Relaxed structures from a DFT study of AlCl3 adsorbed on bare monoclinic HfO2(001)

They can include metastable forms and reference structures, such as a clean host or a free molecule. Learned potentials proposed many of the starting structures, and made any amorphous part.

A slab (AlCl3Hf32O64), relaxed in r2SCAN+rVV10 with the first 24 atoms held:
100
Lattice="10.179 0 0 0 10.3684 0 0 0 31" pbc="T T F"
O 4.043 3.686 5
O 9.132 3.686 5
O 4.043 8.87 5
O 9.132 8.87 5
O 1.29 1.035 5.263
O 6.38 1.035 5.263
O 1.29 6.219 5.263
O 6.38 6.219 5.263
Hf 2.806 4.949 5.895
Hf 7.896 4.949 5.895
Hf 2.806 10.133 5.895
Hf 7.896 10.133 5.895
Hf 0.106 2.399 6.099
Hf 5.196 2.399 6.099
Hf 0.106 7.583 6.099
Hf 5.196 7.583 6.099
O 1.55 3.67 6.667
O 6.64 3.67 6.667
O 1.55 8.854 6.667
O 6.64 8.854 6.667
O 3.633 1.3 6.998
O 8.723 1.3 6.998
O 3.633 6.484 6.998
O 8.723 6.484 6.998
O 3.928 3.959 7.593
O 9.017 3.97 7.59
O 3.925 9.158 7.592
O 9.01 9.15 7.599
O 0.87 1.604 7.988
O 5.963 1.597 7.99
O 0.868 6.795 7.995
O 5.969 6.779 7.981
Hf 2.465 2.809 8.472
Hf 7.56 2.81 8.468
Hf 2.462 8.005 8.467
Hf 7.545 8.006 8.477
Hf 4.732 0.249 8.823
Hf 9.836 0.235 8.821
Hf 4.752 5.413 8.81
Hf 9.833 5.423 8.82
O 1.26 4.213 9.263
O 6.314 4.156 9.299
O 1.23 9.357 9.296
O 6.299 9.36 9.301
O 3.186 1.317 9.72
O 8.292 1.321 9.722
O 3.197 6.505 9.722
O 8.28 6.507 9.732
O 3.62 3.875 10.223
O 8.697 3.867 10.19
O 3.58 9.047 10.198
O 8.647 9.041 10.22
O 0.473 0.997 10.64
O 5.559 6.19 10.624
O 5.547 1.018 10.675
O 0.44 6.173 10.685
Hf 2.052 4.957 11.1
Hf 7.149 4.958 11.108
Hf 2.054 10.148 11.113
Hf 7.106 10.12 11.125
Hf 4.298 7.532 11.435
Hf 4.394 2.446 11.516
Hf 9.434 2.373 11.453
Hf 9.358 7.538 11.494
O 0.935 3.504 11.866
O 0.743 8.835 11.943
O 6.007 3.6 12.024
O 5.877 8.757 11.962
O 7.95 1.214 12.324
O 2.894 1.269 12.336
O 2.82 6.414 12.347
O 7.898 6.375 12.377
O 8.39 3.823 12.881
O 3.108 9.111 12.904
O 3.288 3.899 12.998
O 8.191 8.999 12.954
O 5.16 6.685 13.206
O 0.128 1.551 13.292
O 0.026 6.79 13.323
O 5.252 1.622 13.351
Hf 1.718 2.712 13.76
Hf 6.588 7.933 13.844
Hf 1.48 8.07 13.812
Hf 6.834 2.74 13.896
Hf 4.012 0.247 14.009
Hf 9.067 0.179 13.99
Hf 9.195 5.256 14.066
Hf 3.834 5.573 14.128
O 0.719 4.247 14.495
O 5.503 9.37 14.612
O 0.341 9.368 14.747
O 5.719 4.262 14.826
O 7.712 1.222 14.903
O 2.769 1.435 14.949
O 2.457 6.729 14.884
O 7.652 6.406 15.005
Cl 8.436 3.754 15.961
Al 6.611 5.299 16.036
Cl 4.942 6.818 16.164
Cl 6.616 5.027 18.154

A slab (AlCl3Hf32O64), relaxed in r2SCAN+rVV10 with the first 24 atoms held:
100
Lattice="10.179 0 0 0 10.3684 0 0 0 31" pbc="T T F"
O 4.043 3.686 5
O 9.132 3.686 5
O 4.043 8.87 5
O 9.132 8.87 5
O 1.29 1.035 5.263
O 6.38 1.035 5.263
O 1.29 6.219 5.263
O 6.38 6.219 5.263
Hf 2.806 4.949 5.895
Hf 7.896 4.949 5.895
Hf 2.806 10.133 5.895
Hf 7.896 10.133 5.895
Hf 0.106 2.399 6.099
Hf 5.196 2.399 6.099
Hf 0.106 7.583 6.099
Hf 5.196 7.583 6.099
O 1.55 3.67 6.667
O 6.64 3.67 6.667
O 1.55 8.854 6.667
O 6.64 8.854 6.667
O 3.633 1.3 6.998
O 8.723 1.3 6.998
O 3.633 6.484 6.998
O 8.723 6.484 6.998
O 3.921 3.958 7.592
O 9.017 3.971 7.589
O 9.02 9.148 7.593
O 3.927 9.154 7.578
O 0.878 1.593 7.99
O 5.959 1.605 7.993
O 0.876 6.782 7.979
O 5.963 6.786 7.982
Hf 2.458 2.821 8.484
Hf 7.557 2.813 8.462
Hf 2.466 8.002 8.463
Hf 7.558 7.995 8.473
Hf 4.745 0.233 8.821
Hf 9.841 0.228 8.824
Hf 4.758 5.408 8.805
Hf 9.823 5.436 8.815
O 1.214 4.18 9.3
O 6.328 4.169 9.285
O 1.217 9.342 9.315
O 6.341 9.384 9.27
O 8.286 1.321 9.731
O 3.199 6.486 9.712
O 8.279 6.498 9.716
O 3.174 1.308 9.764
O 3.594 9.041 10.143
O 3.567 3.835 10.205
O 8.669 3.859 10.196
O 8.704 9.058 10.212
O 0.481 6.24 10.636
O 5.563 6.167 10.619
O 0.469 1.023 10.653
O 5.516 0.977 10.674
Hf 7.129 4.946 11.111
Hf 2.057 4.978 11.094
Hf 7.14 10.133 11.114
Hf 2.078 10.166 11.114
Hf 9.373 2.361 11.444
Hf 4.335 7.56 11.411
Hf 4.266 2.327 11.522
Hf 9.492 7.622 11.501
O 5.846 3.595 11.921
O 5.972 8.71 11.873
O 0.748 3.655 11.956
O 0.879 8.851 12.038
O 7.898 1.262 12.347
O 2.826 6.467 12.32
O 7.974 6.461 12.321
O 2.754 1.219 12.473
O 3.345 9.011 12.759
O 3.091 3.922 12.864
O 8.195 3.927 12.899
O 8.256 9.129 12.915
O 5.242 6.68 13.219
O 0.076 1.545 13.282
O 5.156 1.505 13.296
O 0.178 6.773 13.304
Hf 6.777 7.876 13.737
Hf 6.601 2.805 13.793
Hf 1.448 2.915 13.765
Hf 1.779 7.967 13.838
Hf 4.014 5.372 14.001
Hf 9.065 5.47 13.992
Hf 8.946 0.329 14.115
Hf 4.088 10.335 14.107
O 5.647 9.271 14.614
O 0.35 4.218 14.662
O 5.508 4.197 14.671
O 0.108 9.164 14.794
O 7.621 1.512 14.928
O 2.754 6.572 14.905
O 7.822 6.648 14.935
O 2.565 9.522 15.18
Cl 3.167 2.138 15.499
Al 1.095 9.722 16.149
Cl 0.089 1.286 16.377
Cl 1.145 8.677 17.955

A slab (AlCl3Hf32O64), relaxed in r2SCAN+rVV10 with the first 24 atoms held:
100
Lattice="10.179 0 0 0 10.3684 0 0 0 31" pbc="T T F"
O 4.043 3.686 5
O 9.132 3.686 5
O 4.043 8.87 5
O 9.132 8.87 5
O 1.29 1.035 5.263
O 6.38 1.035 5.263
O 1.29 6.219 5.263
O 6.38 6.219 5.263
Hf 2.806 4.949 5.895
Hf 7.896 4.949 5.895
Hf 2.806 10.133 5.895
Hf 7.896 10.133 5.895
Hf 0.106 2.399 6.099
Hf 5.196 2.399 6.099
Hf 0.106 7.583 6.099
Hf 5.196 7.583 6.099
O 1.55 3.67 6.667
O 6.64 3.67 6.667
O 1.55 8.854 6.667
O 6.64 8.854 6.667
O 3.633 1.3 6.998
O 8.723 1.3 6.998
O 3.633 6.484 6.998
O 8.723 6.484 6.998
O 3.924 3.974 7.58
O 9.016 3.961 7.608
O 3.925 9.135 7.585
O 9.009 9.155 7.594
O 0.884 1.588 7.962
O 5.976 1.591 7.958
O 0.883 6.763 7.996
O 5.959 6.787 7.989
Hf 2.467 2.809 8.458
Hf 7.547 2.814 8.484
Hf 2.46 8 8.482
Hf 7.549 7.999 8.47
Hf 4.775 0.216 8.789
Hf 9.813 0.264 8.804
Hf 4.733 5.429 8.826
Hf 9.847 5.403 8.836
O 6.338 4.215 9.279
O 6.309 9.319 9.332
O 1.197 9.356 9.292
O 1.191 4.111 9.356
O 3.225 1.298 9.685
O 8.274 1.306 9.7
O 8.3 6.508 9.727
O 3.167 6.496 9.769
O 3.594 3.864 10.132
O 8.705 3.885 10.244
O 3.556 9.016 10.191
O 8.655 9.057 10.211
O 5.621 1.034 10.548
O 0.512 1.101 10.599
O 0.461 6.19 10.687
O 5.529 6.212 10.669
Hf 2.056 4.928 11.149
Hf 7.151 4.996 11.109
Hf 2.049 10.157 11.057
Hf 7.138 10.176 11.135
Hf 4.392 2.393 11.368
Hf 9.374 7.562 11.448
Hf 9.559 2.473 11.525
Hf 4.241 7.51 11.538
O 6.009 3.567 11.865
O 0.721 8.887 11.952
O 5.708 8.949 12.028
O 0.893 3.682 12.177
O 2.896 1.245 12.262
O 8.04 1.329 12.315
O 7.813 6.555 12.324
O 2.771 6.329 12.474
O 3.407 3.738 12.736
O 3.077 9.027 12.838
O 8.164 9.177 12.906
O 8.289 3.999 13.007
O 5.369 1.461 13.112
O 0.256 1.532 13.272
O 5.113 6.701 13.33
O 0.026 6.814 13.316
Hf 6.767 2.761 13.745
Hf 6.627 7.962 13.782
Hf 1.401 8.165 13.777
Hf 4.294 10.355 13.841
Hf 2.015 2.431 13.854
Hf 9.051 0.337 14.025
Hf 3.978 5.139 14.079
Hf 8.873 5.615 14.188
O 5.565 4.111 14.6
O 0.293 9.411 14.705
O 3.093 1.113 14.848
O 5.625 9.303 14.801
O 7.778 1.51 14.927
O 2.403 4.139 15.021
O 7.629 6.831 15.026
Cl 2.9 7.142 15.538
O 9.97 4.981 15.596
Cl 0.626 2.091 16.197
Al 1.166 4.248 16.308
Cl 1.871 4.824 18.183
